Relaxed surfaces of Y2Cu7 (R-3m)

Miller indices refer to the conventional cell with roughly a = 5.1 Å, c = 37.1 Å. A slab's termination, or an adsorbate's site, needn't be the most stable one. Unless it was free, the lattice is the bulk crystal's, which may come from another functional.

A (0001) slab (28 Cu and 8 Y atoms), relaxed in RPBE:
36
Lattice="5.1686 0 0 0 8.9523 0 0 0 27.966" pbc="T T F"
Cu 0 8.944 7.863
Y 2.584 1.48 8.33
Y 0 5.973 8.413
Cu 0 1.53 9.846
Cu 1.299 3.738 9.84
Cu 3.869 3.738 9.84
Cu 2.584 5.948 9.866
Cu 1.314 8.186 9.872
Cu 3.855 8.186 9.872
Cu 0 0.01 11.918
Cu 0 2.992 11.919
Cu 2.584 4.465 11.934
Cu 2.584 7.452 11.933
Y 2.584 1.489 11.965
Y 0 5.972 12.01
Cu 0 1.492 13.983
Cu 1.29 3.724 13.987
Cu 3.878 3.724 13.987
Cu 2.584 5.968 13.983
Cu 1.29 8.212 13.979
Cu 3.878 8.212 13.979
Y 2.584 1.496 16.001
Cu 0 2.974 16.048
Cu 2.584 4.484 16.033
Y 0 5.964 15.956
Cu 2.584 7.472 16.032
Cu 0 8.944 16.047
Cu 0 1.454 18.12
Cu 1.314 3.75 18.094
Cu 3.855 3.75 18.094
Cu 2.584 5.988 18.1
Cu 1.299 8.199 18.126
Cu 3.869 8.199 18.126
Y 2.584 1.504 19.636
Y 0 5.964 19.553
Cu 0 2.993 20.103

A (0001) slab with H added as an adsorbate (56 Cu, 1 H and 16 Y atoms), relaxed in RPBE with the first 42 atoms held:
73
Lattice="5.1686 8.9523 0 -5.1686 8.9523 0 0 0 27.966" pbc="T T F"
Cu 0 8.944 6.613
Cu 0 17.896 6.613
Y -2.584 10.432 7.08
Y 2.584 10.432 7.08
Y 0 5.973 7.163
Y 0 14.925 7.163
Cu 0 1.53 8.596
Cu -1.299 3.738 8.59
Cu 1.299 3.738 8.59
Cu -2.584 5.948 8.616
Cu 2.584 5.948 8.616
Cu -3.855 8.186 8.622
Cu -1.314 8.186 8.622
Cu 1.314 8.186 8.622
Cu 3.855 8.186 8.622
Cu 0 10.483 8.596
Cu -1.299 12.69 8.59
Cu 1.299 12.69 8.59
Cu 0 0.01 10.668
Cu 0 2.992 10.669
Cu -2.584 7.452 10.683
Cu 2.584 7.452 10.683
Cu 0 8.962 10.668
Y -2.584 10.441 10.715
Y 2.584 10.441 10.715
Cu 0 11.944 10.669
Cu -2.584 13.417 10.684
Cu 2.584 13.417 10.684
Y 0 5.972 10.76
Y 0 14.924 10.76
Cu 0 1.492 12.733
Cu -1.29 3.724 12.737
Cu 1.29 3.724 12.737
Cu -2.584 5.968 12.733
Cu 2.584 5.968 12.733
Cu -3.878 8.212 12.729
Cu -1.29 8.212 12.729
Cu 1.29 8.212 12.729
Cu 3.878 8.212 12.729
Cu 0 10.444 12.733
Cu -1.29 12.676 12.737
Cu 1.29 12.676 12.737
Y 0 5.947 14.719
Y -2.568 10.442 14.737
Y 2.568 10.442 14.737
Y 0 14.947 14.711
Cu 0 0.058 14.83
Cu 0 2.935 14.794
Cu -2.572 7.468 14.783
Cu 2.572 7.468 14.783
Cu 0 8.928 14.798
Cu 0 11.941 14.796
Cu -2.578 13.435 14.779
Cu 2.578 13.435 14.779
Cu -1.312 3.738 16.816
Cu 1.312 3.738 16.816
Cu -2.576 5.982 16.848
Cu 2.576 5.982 16.848
Cu -1.317 12.7 16.838
Cu 1.317 12.7 16.838
Cu -3.873 8.201 16.86
Cu -1.299 8.194 16.877
Cu 1.299 8.194 16.877
Cu 3.873 8.201 16.86
Cu 0 10.404 16.853
Cu 0 1.493 16.982
Y 0 14.909 18.285
Y 0 5.906 18.363
Y -2.589 10.456 18.359
Y 2.589 10.456 18.359
Cu 0 11.941 18.841
Cu 0 3.093 18.92
H 0 4.349 19.993

A (0001) slab with H added as an adsorbate (56 Cu, 1 H and 16 Y atoms), relaxed in RPBE with the first 42 atoms held:
73
Lattice="5.1686 8.9523 0 -5.1686 8.9523 0 0 0 27.966" pbc="T T F"
Cu 0 8.944 6.613
Cu 0 17.896 6.613
Y -2.584 10.432 7.08
Y 2.584 10.432 7.08
Y 0 5.973 7.163
Y 0 14.925 7.163
Cu 0 1.53 8.596
Cu -1.299 3.738 8.59
Cu 1.299 3.738 8.59
Cu -2.584 5.948 8.616
Cu 2.584 5.948 8.616
Cu -3.855 8.186 8.622
Cu -1.314 8.186 8.622
Cu 1.314 8.186 8.622
Cu 3.855 8.186 8.622
Cu 0 10.483 8.596
Cu -1.299 12.69 8.59
Cu 1.299 12.69 8.59
Cu 0 0.01 10.668
Cu 0 2.992 10.669
Cu -2.584 7.452 10.683
Cu 2.584 7.452 10.683
Cu 0 8.962 10.668
Y -2.584 10.441 10.715
Y 2.584 10.441 10.715
Cu 0 11.944 10.669
Cu -2.584 13.417 10.684
Cu 2.584 13.417 10.684
Y 0 5.972 10.76
Y 0 14.924 10.76
Cu 0 1.492 12.733
Cu -1.29 3.724 12.737
Cu 1.29 3.724 12.737
Cu -2.584 5.968 12.733
Cu 2.584 5.968 12.733
Cu -3.878 8.212 12.729
Cu -1.29 8.212 12.729
Cu 1.29 8.212 12.729
Cu 3.878 8.212 12.729
Cu 0 10.444 12.733
Cu -1.29 12.676 12.737
Cu 1.29 12.676 12.737
Y 0 6.007 14.68
Y 0 14.88 14.714
Cu 0 3.034 14.781
Cu -2.557 4.468 14.797
Cu 2.557 4.468 14.797
Cu -2.592 7.475 14.778
Cu 2.592 7.475 14.778
Cu 0 8.971 14.808
Y -2.592 10.449 14.781
Y 2.592 10.449 14.781
Cu 0 11.905 14.812
Cu 0 17.857 14.773
Cu 0 1.46 16.748
Cu -2.593 5.986 16.831
Cu 2.593 5.986 16.831
Cu -1.297 3.757 16.877
Cu 1.297 3.757 16.877
Cu -3.877 8.195 16.864
Cu -1.319 8.224 16.873
Cu 1.319 8.224 16.873
Cu 3.877 8.195 16.864
Cu 0 10.397 16.919
Cu -1.326 12.671 16.862
Cu 1.326 12.671 16.862
Y 0 5.969 18.263
Y 0 14.884 18.289
Y -2.719 10.458 18.444
Y 2.719 10.458 18.444
Cu 0 2.971 18.856
Cu 0 11.91 18.871
H 0 1.76 19.896

A (0001) slab with CO added as an adsorbate (1 C, 56 Cu, 1 O and 16 Y atoms), relaxed in RPBE with the first 42 atoms held:
74
Lattice="5.1686 8.9523 0 -5.1686 8.9523 0 0 0 27.966" pbc="T T F"
Cu 0 8.944 6.613
Cu 0 17.896 6.613
Y -2.584 10.432 7.08
Y 2.584 10.432 7.08
Y 0 5.973 7.163
Y 0 14.925 7.163
Cu 0 1.53 8.596
Cu -1.299 3.738 8.59
Cu 1.299 3.738 8.59
Cu -2.584 5.948 8.616
Cu 2.584 5.948 8.616
Cu -3.855 8.186 8.622
Cu -1.314 8.186 8.622
Cu 1.314 8.186 8.622
Cu 3.855 8.186 8.622
Cu 0 10.483 8.596
Cu -1.299 12.69 8.59
Cu 1.299 12.69 8.59
Cu 0 0.01 10.668
Cu 0 2.992 10.669
Cu -2.584 7.452 10.683
Cu 2.584 7.452 10.683
Cu 0 8.962 10.668
Y -2.584 10.441 10.715
Y 2.584 10.441 10.715
Cu 0 11.944 10.669
Cu -2.584 13.417 10.684
Cu 2.584 13.417 10.684
Y 0 5.972 10.76
Y 0 14.924 10.76
Cu 0 1.492 12.733
Cu -1.29 3.724 12.737
Cu 1.29 3.724 12.737
Cu -2.584 5.968 12.733
Cu 2.584 5.968 12.733
Cu -3.878 8.212 12.729
Cu -1.29 8.212 12.729
Cu 1.29 8.212 12.729
Cu 3.878 8.212 12.729
Cu 0 10.444 12.733
Cu -1.29 12.676 12.737
Cu 1.29 12.676 12.737
Cu -2.584 7.547 14.728
Cu 2.584 13.375 14.736
Cu -0.011 2.98 14.791
Cu 2.584 4.494 14.813
Y 0.001 5.96 14.812
Cu 2.584 7.441 14.795
Cu -5.146 8.931 14.805
Cu -0.023 8.931 14.805
Y 2.584 10.408 14.758
Y -2.584 10.488 14.794
Cu 0.011 11.933 14.791
Y -0.001 14.912 14.812
Cu -2.584 5.952 16.604
Cu -0.021 1.455 16.848
Cu -1.312 3.723 16.837
Cu 0.021 10.407 16.848
Cu 1.312 12.675 16.837
Cu 1.311 3.736 16.892
Cu 2.584 5.962 16.921
Cu -3.945 8.203 16.881
Cu -1.224 8.203 16.881
Cu 1.307 8.152 16.887
Cu 3.862 8.152 16.887
Cu -1.311 12.688 16.892
C -2.584 7.401 18.13
Y -2.584 10.286 18.409
Y 2.584 10.464 18.388
Y -0.595 5.997 18.617
Y 0.595 14.949 18.617
Cu -0.012 2.958 18.85
Cu 0.012 11.91 18.85
O -2.584 6.759 19.441

A (0001) slab with CO added as an adsorbate (1 C, 56 Cu, 1 O and 16 Y atoms), relaxed in RPBE with the first 42 atoms held:
74
Lattice="5.1686 8.9523 0 -5.1686 8.9523 0 0 0 27.966" pbc="T T F"
Cu 0 8.944 6.613
Cu 0 17.896 6.613
Y -2.584 10.432 7.08
Y 2.584 10.432 7.08
Y 0 5.973 7.163
Y 0 14.925 7.163
Cu 0 1.53 8.596
Cu -1.299 3.738 8.59
Cu 1.299 3.738 8.59
Cu -2.584 5.948 8.616
Cu 2.584 5.948 8.616
Cu -3.855 8.186 8.622
Cu -1.314 8.186 8.622
Cu 1.314 8.186 8.622
Cu 3.855 8.186 8.622
Cu 0 10.483 8.596
Cu -1.299 12.69 8.59
Cu 1.299 12.69 8.59
Cu 0 0.01 10.668
Cu 0 2.992 10.669
Cu -2.584 7.452 10.683
Cu 2.584 7.452 10.683
Cu 0 8.962 10.668
Y -2.584 10.441 10.715
Y 2.584 10.441 10.715
Cu 0 11.944 10.669
Cu -2.584 13.417 10.684
Cu 2.584 13.417 10.684
Y 0 5.972 10.76
Y 0 14.924 10.76
Cu 0 1.492 12.733
Cu -1.29 3.724 12.737
Cu 1.29 3.724 12.737
Cu -2.584 5.968 12.733
Cu 2.584 5.968 12.733
Cu -3.878 8.212 12.729
Cu -1.29 8.212 12.729
Cu 1.29 8.212 12.729
Cu 3.878 8.212 12.729
Cu 0 10.444 12.733
Cu -1.29 12.676 12.737
Cu 1.29 12.676 12.737
Cu 2.488 7.416 14.732
Cu -5.049 9.012 14.734
Cu -0.006 2.955 14.797
Cu 2.574 4.503 14.797
Y -0.063 5.94 14.784
Cu -2.612 7.482 14.784
Cu 0.025 8.94 14.811
Y 2.586 10.444 14.829
Y -2.533 10.479 14.77
Cu 0.023 11.939 14.802
Cu 2.559 13.414 14.819
Y -0.003 14.916 14.803
Cu 3.921 8.207 16.538
Cu 1.29 3.701 16.844
Cu 2.524 5.966 16.833
Cu -1.334 8.203 16.849
Cu -0.025 1.433 16.872
Cu -1.333 3.727 16.888
Cu -2.609 5.982 16.888
Cu -3.894 8.165 16.898
Cu 1.269 8.176 16.881
Cu 0.031 10.418 16.89
Cu -1.3 12.705 16.86
Cu 1.294 12.72 16.914
Y -2.571 10.478 18.385
Y 0.162 6.008 18.492
Y -0.547 15.21 18.544
C 2.119 7.182 18.64
Y 2.674 9.828 18.605
Cu -0.043 2.903 18.848
Cu 0.012 11.943 18.865
O 3.175 7.77 19.4

A (0001) slab (56 Cu and 16 Y atoms), relaxed in RPBE with the first 42 atoms held:
72
Lattice="5.1686 8.9523 0 -5.1686 8.9523 0 0 0 27.966" pbc="T T F"
Cu 0 8.944 6.613
Cu 0 17.896 6.613
Y -2.584 10.432 7.08
Y 2.584 10.432 7.08
Y 0 5.973 7.163
Y 0 14.925 7.163
Cu 0 1.53 8.596
Cu -1.299 3.738 8.59
Cu 1.299 3.738 8.59
Cu -2.584 5.948 8.616
Cu 2.584 5.948 8.616
Cu -3.855 8.186 8.622
Cu -1.314 8.186 8.622
Cu 1.314 8.186 8.622
Cu 3.855 8.186 8.622
Cu 0 10.483 8.596
Cu -1.299 12.69 8.59
Cu 1.299 12.69 8.59
Cu 0 0.01 10.668
Cu 0 2.992 10.669
Cu -2.584 7.452 10.683
Cu 2.584 7.452 10.683
Cu 0 8.962 10.668
Y -2.584 10.441 10.715
Y 2.584 10.441 10.715
Cu 0 11.944 10.669
Cu -2.584 13.417 10.684
Cu 2.584 13.417 10.684
Y 0 5.972 10.76
Y 0 14.924 10.76
Cu 0 1.492 12.733
Cu -1.29 3.724 12.737
Cu 1.29 3.724 12.737
Cu -2.584 5.968 12.733
Cu 2.584 5.968 12.733
Cu -3.878 8.212 12.729
Cu -1.29 8.212 12.729
Cu 1.29 8.212 12.729
Cu 3.878 8.212 12.729
Cu 0 10.444 12.733
Cu -1.29 12.676 12.737
Cu 1.29 12.676 12.737
Y -0.002 5.965 14.705
Y 0.002 14.917 14.705
Cu -0.001 2.974 14.798
Cu -2.584 4.482 14.781
Cu 2.584 4.487 14.784
Cu -2.584 7.475 14.78
Cu 2.584 7.467 14.782
Cu -0.001 8.946 14.797
Y 2.584 10.446 14.751
Y -2.584 10.45 14.75
Cu 0.001 11.926 14.798
Cu 0.001 17.899 14.797
Cu -1.314 3.753 16.839
Cu 1.313 3.75 16.84
Cu -2.584 5.99 16.841
Cu 2.584 5.987 16.85
Cu -1.313 12.703 16.84
Cu 1.314 12.706 16.839
Cu -0.002 1.455 16.866
Cu -3.868 8.202 16.872
Cu -1.3 8.202 16.872
Cu 1.299 8.198 16.87
Cu 3.87 8.198 16.87
Cu 0.002 10.407 16.866
Y -0.005 5.963 18.293
Y 0.005 14.915 18.293
Y -2.584 10.462 18.374
Y 2.584 10.461 18.374
Cu -0.007 2.993 18.849
Cu 0.007 11.946 18.849

A (0001) slab (28 Cu and 8 Y atoms), relaxed in r2SCAN:
36
Lattice="5.0565 0 0 0 8.7582 0 0 0 27.6832" pbc="T T F"
Cu 0 8.749 7.913
Y 2.528 1.46 8.27
Y 0 5.832 8.357
Cu 0 1.502 9.813
Cu 1.272 3.658 9.807
Cu 3.785 3.658 9.807
Cu 2.528 5.817 9.831
Cu 1.288 8.006 9.837
Cu 3.769 8.006 9.837
Cu 0 0.01 11.826
Cu 0 2.931 11.83
Cu 2.528 4.367 11.846
Cu 2.528 7.287 11.844
Y 2.528 1.456 11.863
Y 0 5.842 11.907
Cu 0 1.46 13.842
Cu 1.263 3.642 13.848
Cu 3.794 3.642 13.848
Cu 2.528 5.839 13.842
Cu 1.263 8.035 13.835
Cu 3.794 8.035 13.835
Y 2.528 1.463 15.82
Cu 2.528 4.391 15.839
Y 0 5.836 15.776
Cu 2.528 7.31 15.837
Cu 0 2.91 15.858
Cu 0 8.747 15.853
Cu 1.288 3.671 17.846
Cu 3.769 3.671 17.846
Cu 0 1.418 17.87
Cu 2.528 5.861 17.852
Cu 1.272 8.02 17.876
Cu 3.785 8.02 17.876
Y 0 5.846 19.326
Y 2.528 1.459 19.413
Cu 0 2.929 19.77

A (0001) slab with H2O added as an adsorbate (56 Cu, 2 H, 1 O and 16 Y atoms), relaxed in r2SCAN with the first 42 atoms held:
75
Lattice="5.0565 8.7582 0 -5.0565 8.7582 0 0 0 27.6832" pbc="T T F"
Cu 0 8.749 6.663
Cu 0 17.507 6.663
Y -2.528 10.218 7.02
Y 2.528 10.218 7.02
Y 0 5.832 7.107
Y 0 14.59 7.107
Cu 0 1.502 8.563
Cu -1.272 3.658 8.557
Cu 1.272 3.658 8.557
Cu -2.528 5.817 8.581
Cu 2.528 5.817 8.581
Cu -3.769 8.006 8.587
Cu -1.288 8.006 8.587
Cu 1.288 8.006 8.587
Cu 3.769 8.006 8.587
Cu 0 10.26 8.563
Cu -1.272 12.416 8.557
Cu 1.272 12.416 8.557
Cu 0 0.01 10.576
Cu 0 2.931 10.58
Cu -2.528 7.287 10.594
Cu 2.528 7.287 10.594
Cu 0 8.768 10.576
Y -2.528 10.214 10.613
Y 2.528 10.214 10.613
Cu 0 11.689 10.58
Cu -2.528 13.125 10.596
Cu 2.528 13.125 10.596
Y 0 5.842 10.657
Y 0 14.6 10.657
Cu 0 1.46 12.592
Cu -1.263 3.642 12.598
Cu 1.263 3.642 12.598
Cu -2.528 5.839 12.592
Cu 2.528 5.839 12.592
Cu -3.794 8.035 12.585
Cu -1.263 8.035 12.585
Cu 1.263 8.035 12.585
Cu 3.794 8.035 12.585
Cu 0 10.218 12.592
Cu -1.263 12.401 12.598
Cu 1.263 12.401 12.598
Y 0.004 5.837 14.524
Y -0.004 14.595 14.524
Cu 0.004 2.908 14.608
Cu -2.528 4.395 14.582
Cu 2.528 4.388 14.591
Cu -2.528 7.312 14.584
Cu 2.528 7.313 14.589
Cu 0.002 8.752 14.604
Y -2.528 10.221 14.565
Y 2.528 10.225 14.57
Cu -0.004 11.667 14.608
Cu -0.002 17.511 14.604
Cu 0 1.421 16.622
Cu -1.29 3.676 16.578
Cu 1.292 3.663 16.597
Cu -2.528 5.863 16.59
Cu 2.528 5.86 16.595
Cu -3.79 8.014 16.612
Cu -1.266 8.014 16.612
Cu 1.274 8.025 16.623
Cu 3.782 8.025 16.623
Cu 0 10.179 16.622
Cu -1.292 12.421 16.597
Cu 1.289 12.435 16.578
Y 0 5.842 18.061
Y -0.001 14.6 18.06
Y -2.528 10.176 18.194
Y 2.528 10.239 18.155
Cu -0.019 2.955 18.514
Cu 0.018 11.713 18.514
O -2.538 10.72 20.526
H -3.323 11.305 20.558
H -1.759 11.309 20.569

A (0001) slab with H2O added as an adsorbate (56 Cu, 2 H, 1 O and 16 Y atoms), relaxed in r2SCAN with the first 42 atoms held:
75
Lattice="5.0565 8.7582 0 -5.0565 8.7582 0 0 0 27.6832" pbc="T T F"
Cu 0 8.749 6.663
Cu 0 17.507 6.663
Y -2.528 10.218 7.02
Y 2.528 10.218 7.02
Y 0 5.832 7.107
Y 0 14.59 7.107
Cu 0 1.502 8.563
Cu -1.272 3.658 8.557
Cu 1.272 3.658 8.557
Cu -2.528 5.817 8.581
Cu 2.528 5.817 8.581
Cu -3.769 8.006 8.587
Cu -1.288 8.006 8.587
Cu 1.288 8.006 8.587
Cu 3.769 8.006 8.587
Cu 0 10.26 8.563
Cu -1.272 12.416 8.557
Cu 1.272 12.416 8.557
Cu 0 0.01 10.576
Cu 0 2.931 10.58
Cu -2.528 7.287 10.594
Cu 2.528 7.287 10.594
Cu 0 8.768 10.576
Y -2.528 10.214 10.613
Y 2.528 10.214 10.613
Cu 0 11.689 10.58
Cu -2.528 13.125 10.596
Cu 2.528 13.125 10.596
Y 0 5.842 10.657
Y 0 14.6 10.657
Cu 0 1.46 12.592
Cu -1.263 3.642 12.598
Cu 1.263 3.642 12.598
Cu -2.528 5.839 12.592
Cu 2.528 5.839 12.592
Cu -3.794 8.035 12.585
Cu -1.263 8.035 12.585
Cu 1.263 8.035 12.585
Cu 3.794 8.035 12.585
Cu 0 10.218 12.592
Cu -1.263 12.401 12.598
Cu 1.263 12.401 12.598
Y 0.001 5.833 14.515
Y -0.001 14.601 14.533
Cu 0 0 14.6
Cu 0 2.9 14.616
Cu -2.526 4.389 14.59
Cu 2.525 4.391 14.594
Cu -2.524 7.309 14.585
Cu 2.524 7.307 14.589
Cu 0.001 8.747 14.6
Y -2.525 10.224 14.562
Y 2.525 10.222 14.558
Cu -0.001 11.677 14.606
Cu 0.001 1.399 16.637
Cu -1.282 3.668 16.595
Cu 1.284 3.666 16.6
Cu -2.53 5.859 16.597
Cu 2.537 5.859 16.607
Cu -3.781 8.018 16.609
Cu -1.269 8.018 16.615
Cu 1.269 8.019 16.618
Cu 3.782 8.019 16.611
Cu -0.005 10.182 16.602
Cu -1.29 12.436 16.593
Cu 1.288 12.436 16.587
Y 0.001 5.825 18.054
Y -2.506 10.235 18.139
Y 2.499 10.25 18.125
Y 0.014 14.625 18.14
Cu -0.003 2.881 18.534
Cu -0.004 11.705 18.511
H 0.024 17.032 19.437
O 0.05 16.192 19.957
H -0.596 16.301 20.665

A (0001) slab with NH3 added as an adsorbate (56 Cu, 3 H, 1 N and 16 Y atoms), relaxed in r2SCAN with the first 42 atoms held:
76
Lattice="5.0565 8.7582 0 -5.0565 8.7582 0 0 0 27.6832" pbc="T T F"
Cu 0 8.749 6.663
Cu 0 17.507 6.663
Y -2.528 10.218 7.02
Y 2.528 10.218 7.02
Y 0 5.832 7.107
Y 0 14.59 7.107
Cu 0 1.502 8.563
Cu -1.272 3.658 8.557
Cu 1.272 3.658 8.557
Cu -2.528 5.817 8.581
Cu 2.528 5.817 8.581
Cu -3.769 8.006 8.587
Cu -1.288 8.006 8.587
Cu 1.288 8.006 8.587
Cu 3.769 8.006 8.587
Cu 0 10.26 8.563
Cu -1.272 12.416 8.557
Cu 1.272 12.416 8.557
Cu 0 0.01 10.576
Cu 0 2.931 10.58
Cu -2.528 7.287 10.594
Cu 2.528 7.287 10.594
Cu 0 8.768 10.576
Y -2.528 10.214 10.613
Y 2.528 10.214 10.613
Cu 0 11.689 10.58
Cu -2.528 13.125 10.596
Cu 2.528 13.125 10.596
Y 0 5.842 10.657
Y 0 14.6 10.657
Cu 0 1.46 12.592
Cu -1.263 3.642 12.598
Cu 1.263 3.642 12.598
Cu -2.528 5.839 12.592
Cu 2.528 5.839 12.592
Cu -3.794 8.035 12.585
Cu -1.263 8.035 12.585
Cu 1.263 8.035 12.585
Cu 3.794 8.035 12.585
Cu 0 10.218 12.592
Cu -1.263 12.401 12.598
Cu 1.263 12.401 12.598
Y 0 5.842 14.513
Y 0 14.591 14.515
Cu 0 2.919 14.609
Cu -2.525 4.391 14.593
Cu 2.525 4.391 14.593
Cu -2.529 7.309 14.588
Cu 2.529 7.309 14.588
Cu 0 8.757 14.603
Y -2.531 10.223 14.56
Y 2.531 10.223 14.56
Cu 0 11.666 14.61
Cu 0 17.501 14.601
Cu 0 1.416 16.601
Cu -1.287 3.673 16.597
Cu 1.287 3.673 16.597
Cu -2.527 5.862 16.597
Cu 2.527 5.862 16.597
Cu -3.783 8.022 16.618
Cu -1.273 8.027 16.613
Cu 1.273 8.027 16.613
Cu 3.783 8.022 16.618
Cu 0 10.182 16.62
Cu -1.287 12.429 16.593
Cu 1.287 12.429 16.593
Y 0 14.599 18.049
Y 0 5.871 18.101
Y -2.53 10.226 18.143
Y 2.53 10.226 18.143
Cu 0 2.904 18.511
Cu 0 11.691 18.529
N 0 5.928 20.594
H 0 4.934 20.824
H -0.819 6.343 21.026
H 0.819 6.343 21.026

A (0001) slab (14 Cu and 4 Y atoms), relaxed in r2SCAN with the first 9 atoms held:
18
Lattice="5.0565 0 0 -2.5283 4.3791 0 0 0 26.9795" pbc="T T F"
Cu 0 0 11.811
Cu 0 2.919 11.802
Y 2.528 1.46 11.962
Cu 0 1.46 13.842
Cu -1.264 3.649 13.842
Cu 1.264 3.649 13.842
Y 2.528 1.46 15.721
Cu 0 0 15.881
Cu 0 2.919 15.872
Cu 0 0 7.906
Y 2.528 1.46 8.216
Cu 0 1.481 9.819
Cu -1.245 3.638 9.819
Cu 1.245 3.638 9.819
Cu 0 1.461 17.877
Cu -1.263 3.648 17.877
Cu 1.263 3.648 17.877
Y 2.528 1.46 19.263

A (10-11) slab (84 Cu and 24 Y atoms), relaxed in r2SCAN:
108
Lattice="10.1131 0 0 -2.5283 12.4689 0 0 0 28.347" pbc="T T F"
Cu 0.001 5.796 7.895
Y 2.542 0.268 8.112
Y 7.573 0.275 8.111
Y 2.481 3.958 8.137
Y 7.636 3.959 8.14
Cu 0 1.956 8.189
Cu 5.056 1.989 8.18
Cu 0.006 8.106 8.991
Cu 5.058 8.141 9.104
Cu -1.241 10.225 9.384
Cu 1.248 10.232 9.381
Cu 3.808 10.256 9.381
Cu 6.307 10.254 9.38
Cu 0.004 4.048 9.54
Cu 5.055 4.081 9.473
Cu 2.525 12.398 9.711
Cu 7.591 12.385 9.71
Cu 3.818 6.149 9.905
Cu 6.297 6.148 9.906
Cu 1.284 6.17 9.905
Cu 8.834 6.171 9.906
Cu 2.546 8.26 10.144
Cu 7.569 8.259 10.143
Cu 1.323 2.05 10.231
Cu 3.742 2.078 10.229
Cu 6.372 2.078 10.228
Cu 8.793 2.052 10.232
Cu 2.517 4.223 10.875
Cu 7.597 4.223 10.876
Y 0.005 11.935 11.283
Y 5.056 11.94 11.287
Cu 2.53 10.461 11.521
Cu 7.588 10.459 11.52
Y 0.005 8.379 11.739
Y 5.053 8.386 11.78
Cu 2.529 6.498 12.024
Cu 7.588 6.495 12.023
Y 5.057 4.632 12.245
Y -0.001 4.621 12.295
Cu 2.525 2.417 12.489
Cu 7.589 2.42 12.491
Y 0.002 1.026 12.614
Y 5.057 1.045 12.61
Cu 2.519 8.685 13.234
Cu 7.592 8.683 13.209
Cu 2.536 4.629 13.695
Cu 7.572 4.631 13.712
Cu -1.269 10.791 13.677
Cu 1.272 10.795 13.676
Cu 3.786 10.791 13.677
Cu 6.329 10.789 13.677
Cu 2.53 0.514 14.174
Cu 7.583 0.512 14.173
Cu -1.264 6.747 14.173
Cu 1.263 6.745 14.175
Cu 3.792 6.747 14.173
Cu 6.322 6.749 14.172
Cu 0.013 8.863 14.635
Cu 1.256 2.705 14.67
Cu 3.799 2.703 14.67
Cu 6.312 2.699 14.671
Cu 8.854 2.703 14.669
Cu 5.049 8.865 14.652
Cu -0.007 4.812 15.138
Cu 5.066 4.809 15.113
Y 10.111 0 15.733
Y 2.528 12.449 15.737
Cu -0.004 11.075 15.856
Cu 5.06 11.077 15.858
Y 2.528 8.862 16.102
Y 7.586 8.873 16.052
Cu -0.003 7 16.324
Cu 5.056 6.996 16.323
Y 2.532 5.109 16.567
Y 7.58 5.115 16.607
Cu -0.003 3.036 16.827
Cu 5.055 3.033 16.826
Y 2.529 1.554 17.06
Y 7.579 1.56 17.064
Cu -0.012 9.271 17.471
Cu 5.068 9.271 17.472
Cu -1.208 11.442 18.115
Cu 1.213 11.416 18.119
Cu 3.842 11.416 18.118
Cu 6.262 11.444 18.116
Cu 0.016 5.235 18.204
Cu 5.038 5.234 18.203
Cu -1.249 7.324 18.441
Cu 1.288 7.346 18.441
Cu 3.767 7.345 18.442
Cu 6.301 7.324 18.442
Cu -0.006 1.109 18.637
Cu 5.06 1.096 18.636
Cu 7.581 9.446 18.807
Cu 2.529 9.413 18.874
Cu 1.278 3.241 18.967
Cu 3.777 3.238 18.966
Cu 6.337 3.262 18.966
Cu 8.826 3.269 18.963
Cu 2.527 5.353 19.243
Cu 7.579 5.388 19.356
Y 2.54 0.75 20.236
Y 7.571 0.757 20.235
Y -0.051 9.536 20.207
Y 5.104 9.536 20.21
Cu 2.529 11.505 20.167
Cu 7.585 11.538 20.158
Cu 7.584 7.698 20.452

A (01-12) slab (42 Cu and 12 Y atoms), relaxed in r2SCAN with the first 18 atoms held:
54
Lattice="5.0565 0 0 0 12.7227 0 0 0 27.4574" pbc="T T F"
Cu 2.528 7.006 11.912
Cu 1.264 4.854 12.155
Cu 3.792 4.854 12.155
Cu 0 2.702 12.397
Y 2.528 11.733 13.027
Cu 1.269 8.803 13.083
Cu 3.788 8.803 13.083
Cu 0 0.405 13.35
Cu 0 6.663 13.331
Y 2.528 2.522 13.854
Cu 0 4.352 14.286
Cu 0 10.713 14.286
Y 2.528 6.181 14.717
Cu 0 2.041 15.241
Cu 0 8.299 15.222
Y 2.528 9.693 15.545
Cu 1.269 12.623 15.489
Cu 3.788 12.623 15.489
Cu 0 7.943 7.902
Cu 1.218 5.793 8.107
Cu 3.839 5.793 8.107
Cu 2.528 3.667 8.337
Y 0 12.627 8.506
Cu 2.528 7.718 8.932
Cu 1.246 9.842 8.869
Cu 3.811 9.842 8.869
Cu 2.528 1.414 9.142
Y 0 3.473 9.665
Cu 2.528 11.74 9.906
Cu 2.528 5.365 10.095
Y 0 7.204 10.475
Cu 2.528 9.295 10.955
Cu 1.216 0.851 11.135
Cu 3.841 0.851 11.135
Cu 2.528 3.005 11.056
Y 0 10.762 11.231
Cu 0 6.034 16.169
Cu 1.244 3.868 16.425
Cu 3.813 3.868 16.425
Cu 2.528 1.714 16.614
Y 0 10.677 17.314
Cu 1.214 7.852 17.436
Cu 3.842 7.852 17.436
Cu 2.528 5.693 17.538
Cu 2.528 12.112 17.554
Y 0 1.495 18.086
Cu 2.528 3.372 18.473
Cu 2.528 9.691 18.633
Y 0 5.295 18.886
Cu 2.528 1.095 19.315
Cu 2.528 7.289 19.41
Cu 1.246 11.665 19.607
Cu 3.811 11.665 19.607
Y 0 8.857 20.024
